Relaxed structures: Pm-3m FeCo(110) on R-3m BaGeF6(01-12)

3 cells of FeCo(110) on 1 of BaGeF6(01-12), with [1-11] along [01-1-1]; the film is strained by +5.0% and −1.8% in the plane and −1.8% along its normal. The learned potential PET-MAD placed the film on the substrate, for up to three pairs of terminations. DFT then relaxed up to 6 Å on each side of the interface, with the rest of the substrate held and the rest of the film rigid, and the same atoms of each slab alone.

The slab of R-3m BaGeF6(01-12) alone (6 Ba, 36 F and 6 Ge atoms), relaxed in r2SCAN+rVV10:
48
Lattice="4.8121 0 0 0 7.2708 0 0 0 32" pbc="T T F"
F 2.987 7.266 6.635
F 0.084 1.364 7.68
F 0.079 5.893 7.681
Ge 3.819 7.266 8.16
Ba 1.457 3.631 8.399
F 2.65 1.253 8.866
F 2.65 6.013 8.874
F 3.799 3.633 9.709
F 4.565 7.268 9.831
F 0.846 2.394 10.797
F 0.845 4.873 10.793
Ba 2.1 0 11.299
Ge 4.5 3.634 11.395
F 3.338 2.392 11.949
F 3.338 4.878 11.946
F 4.441 0 12.813
F 0.419 3.635 13.033
F 1.523 1.254 13.875
F 1.523 6.017 13.875
Ge 0.364 0 14.462
Ba 2.77 3.635 14.462
F 4.017 1.254 15.05
F 4.017 6.017 15.05
F 0.309 3.635 15.892
F 1.099 0 16.111
F 2.204 2.381 16.954
F 2.204 4.889 16.954
Ba 3.451 0 17.541
Ge 1.045 3.635 17.541
F 4.698 2.381 18.128
F 4.698 4.889 18.128
F 0.99 0 18.97
F 1.78 3.635 19.19
F 2.88 1.248 20.055
F 2.882 6.027 20.057
Ge 1.722 0.001 20.608
Ba 4.123 3.637 20.695
F 0.559 1.24 21.203
F 0.562 6.033 21.205
F 1.667 3.634 22.14
F 2.423 0.005 22.291
F 3.583 2.385 23.11
F 3.578 4.894 23.105
Ba 4.77 0.003 23.582
Ge 2.408 3.639 23.811
F 1.332 2.268 24.279
F 1.327 5.007 24.275
F 3.233 3.644 25.338

The strained slab of Pm-3m FeCo(110) alone (18 Co and 18 Fe atoms), relaxed in r2SCAN+rVV10:
36
Lattice="4.8121 0 0 0 7.2708 0 0 0 23.04" pbc="T T F"
Fe 0.233 0.045 6.597
Fe 1.837 2.469 6.597
Fe 3.441 4.893 6.597
Co 2.639 0.047 6.654
Co 4.242 2.469 6.655
Co 1.034 4.892 6.654
Fe 3.435 1.261 8.535
Fe 0.227 3.684 8.533
Fe 1.832 6.109 8.533
Co 1.029 1.26 8.558
Co 2.633 3.685 8.558
Co 4.237 6.107 8.558
Fe 0.232 0.045 10.529
Co 2.639 0.043 10.532
Fe 1.838 2.467 10.529
Co 4.244 2.469 10.532
Co 1.038 4.892 10.531
Fe 3.443 4.893 10.529
Co 1.032 1.259 12.502
Fe 3.438 1.259 12.502
Fe 0.23 3.683 12.502
Co 2.636 3.683 12.502
Fe 1.834 6.106 12.502
Co 4.24 6.106 12.502
Fe 0.23 0.047 14.467
Co 2.636 0.047 14.467
Fe 1.834 2.471 14.467
Co 4.24 2.471 14.467
Co 1.032 4.894 14.467
Fe 3.438 4.894 14.467
Co 1.032 1.259 16.431
Fe 3.438 1.259 16.431
Fe 0.23 3.683 16.431
Co 2.636 3.683 16.431
Fe 1.834 6.106 16.431
Co 4.24 6.106 16.431
